Relaxed surfaces of Li3AlO3 (C2221)

Miller indices refer to the conventional cell with roughly a = 4.5 Å, b = 13.1 Å, c = 4.4 Å. A slab's termination, or an adsorbate's site, needn't be the most stable one. Unless it was free, the lattice is the bulk crystal's, which may come from another functional.

A (110) slab (12 Al, 36 Li and 36 O atoms), relaxed in r2SCAN:
84
Lattice="8.1967 0 0 3.5384 7.3936 0 0 0 26.153" pbc="T T F"
Li 8.096 4.438 6.654
O 7.675 6.611 7.053
Li 7.95 1.573 7.174
O 9.401 3.241 7.153
Li 2.972 0.577 7.449
Li 5.621 0.109 7.456
Li 5.071 4.3 7.665
Li 10.291 4.784 7.835
O 1.11 0.608 7.982
O 6.851 4.217 8.047
O 6.392 1.451 8.39
O 3.807 5.207 8.541
Al 1.564 2.262 8.555
Al 7.503 5.791 8.589
O 3.221 2.004 9.011
Al 6.915 2.92 9.247
O 9.156 5.682 9.18
Al 4.532 6.701 9.173
Li 4.897 1.649 9.589
O 6.245 6.433 9.677
O 8.58 2.723 9.82
Li 3.856 3.614 9.755
Li 9.885 7.372 9.761
Li 2.612 5.441 9.965
O 5.666 3.31 10.429
O 3.434 7.112 10.513
Li 3.231 0.651 10.618
Li 9.096 4.326 10.695
Li 6.403 5.283 11.22
O 5.18 0.397 11.26
Li 8.77 1.522 11.253
O 2.833 4.122 11.331
Li 7.016 0.477 11.904
Li 5.567 2.126 11.914
Li 4.69 4.123 11.862
Li 3.332 5.879 11.973
O 2.237 1.298 12.107
O 8.056 4.998 12.134
Al 2.728 2.927 12.649
Al 8.615 6.628 12.618
O 7.335 2.14 12.749
O 5.088 5.785 12.699
O 4.384 2.847 13.296
Al 8 3.68 13.325
O 10.266 6.547 13.28
Al 5.724 7.342 13.282
O 7.417 7.174 13.819
O 9.691 3.422 13.861
Li 6.036 2.468 14.146
Li 5.111 4.452 14.126
Li 3.741 6.158 14.099
Li 7.462 0.76 14.157
O 1.057 0.398 14.556
O 6.943 4.084 14.715
Li 4.317 1.39 14.798
Li 10.166 5.037 14.825
Li 1.767 2.031 15.145
Li 7.524 5.994 15.331
O 6.287 1.24 15.616
O 3.897 4.962 15.551
Li 7.425 2.736 15.922
Li 4.428 6.791 16.117
O 3.28 2.183 16.314
Li 5.901 4.866 16.337
O 9.166 5.706 16.352
O 6.252 6.641 16.721
Al 9.782 7.329 16.828
Al 3.693 3.856 16.914
Al 3.307 0.752 17.376
Li 5.885 2.298 17.59
O 7.978 3.08 17.593
Al 8.96 4.533 17.711
O 11.316 7.149 17.733
O 5.192 3.971 17.832
O 5.006 0.64 17.938
O 2.442 4.148 18.138
Li 8.631 1.391 18.156
Li 5.018 6.587 18.25
O 2.284 0.917 18.814
Li 6.811 4.24 18.758
Li 10.515 5.877 18.958
Li 2.462 2.665 19.211
O 8.403 5.334 19.162
Li 7.861 7.005 19.329

A (100) slab (10 Al, 30 Li and 30 O atoms), relaxed in r2SCAN:
70
Lattice="4.3694 0 0 0 13.135 0 0 0 25.0255" pbc="T T F"
Li 1.039 1.231 6.265
Li 3.331 11.904 6.265
O 2.413 2.094 6.95
O 1.956 11.041 6.95
O 0 0 7.137
Li 1.312 3.045 8.047
Li 3.058 10.09 8.047
Al 3.298 1.112 8.077
Al 1.071 12.023 8.077
Li 3.389 5.162 8.595
Li 0.98 7.973 8.595
O 2.185 0 8.978
O 4.339 2.104 9.124
O 0.031 11.031 9.124
O 1.907 4.403 9.267
O 2.462 8.732 9.267
O 0 6.567 9.399
Li 3.227 3.188 10.163
Li 1.143 9.947 10.163
Li 1.082 0.857 10.261
Li 1.029 3.042 10.311
Li 3.34 10.093 10.311
Li 3.287 12.278 10.261
Al 1.077 5.49 10.368
Al 3.293 7.645 10.368
O 2.185 6.567 11.245
O 0.072 4.405 11.334
O 4.298 8.73 11.334
O 2.313 2.185 11.486
O 2.056 10.95 11.486
O 0 0 11.604
Al 3.277 1.074 12.513
Li 1.092 3.232 12.513
Li 3.277 3.483 12.513
Li 3.277 5.624 12.513
Li 1.092 7.511 12.513
Li 1.092 9.652 12.513
Li 3.277 9.903 12.513
Al 1.092 12.061 12.513
O 2.185 0 13.422
O 4.241 2.185 13.539
O 0.128 10.95 13.539
O 2.113 4.405 13.691
O 2.256 8.73 13.691
O 0 6.567 13.78
Li 1.155 3.042 14.714
Al 1.108 5.49 14.658
Al 3.261 7.645 14.658
Li 3.214 10.093 14.714
Li 1.102 0.857 14.764
Li 3.267 12.278 14.764
Li 3.328 3.188 14.863
Li 1.042 9.947 14.863
O 2.185 6.567 15.627
O 0.277 4.403 15.758
O 4.092 8.732 15.758
O 2.215 2.104 15.901
O 2.154 11.031 15.901
O 0 0 16.047
Li 3.165 5.162 16.43
Li 1.205 7.973 16.43
Al 3.256 1.112 16.948
Al 1.114 12.023 16.948
Li 0.873 3.045 16.978
Li 3.496 10.09 16.978
O 2.185 0 17.889
O 4.141 2.094 18.076
O 0.229 11.041 18.076
Li 1.146 1.231 18.761
Li 3.224 11.904 18.761

A (111) slab (8 Al, 24 Li and 24 O atoms), relaxed in r2SCAN with the first 22 atoms held:
56
Lattice="6.2404 0 0 -1.5906 6.7502 0 0 0 25.8997" pbc="T T F"
O -0.458 6.536 10.89
O 2.354 6.521 10.955
Li 5.658 0.622 11.123
Li 2.538 1.082 11.232
Al -0.582 2.995 11.686
Li 2.538 3.191 11.733
O 0.838 4.079 11.802
O 4.239 4.015 12.07
Li 1.008 0.462 12.688
Li 4.129 0.522 12.702
O 5.719 1.601 12.799
O 2.538 1.53 13.1
Li 1.008 4.542 13.657
Al 4.129 4.738 13.703
O 2.723 5.815 13.925
O -0.706 5.8 13.99
Li 1.008 6.652 14.158
Li 5.719 0.361 14.267
Al 2.599 2.275 14.721
Li -0.521 2.47 14.768
O 4.019 3.358 14.837
O 1.179 3.294 15.105
Li 0.977 1.811 6.848
Li 3.529 1.839 6.855
O 2.23 3.014 7.087
O 0.792 0.251 7.692
O 4.123 0.385 7.687
Li 0.884 6.202 7.902
Al 3.951 6.259 7.991
Al 2.387 3.658 8.692
O 3.892 4.71 8.76
Li -0.649 3.773 9.012
O 1.011 4.739 9.077
Li 0.996 1.315 9.5
Li 4.035 1.354 9.492
O 2.532 2.396 9.899
O 5.611 2.236 10.084
Li 3.993 5.239 10.701
Al 0.942 5.465 10.705
Li -0.546 6.576 15.717
O 2.638 0.855 15.797
Li 2.612 6.53 15.786
O 5.733 0.85 16.12
Li 4.13 3.873 16.627
Al 1.065 4.051 16.708
O -0.343 5.097 16.993
O 2.434 5.098 17.18
Li 4.305 6.02 17.29
Li 0.954 6.488 17.305
Al 5.667 1.598 17.777
O 0.83 2.777 17.942
O 4.354 2.741 18.086
Li 2.618 2.385 18.227
Li -0.622 3.982 18.559
O 5.68 0.203 18.816
Li 2.942 5.637 18.942
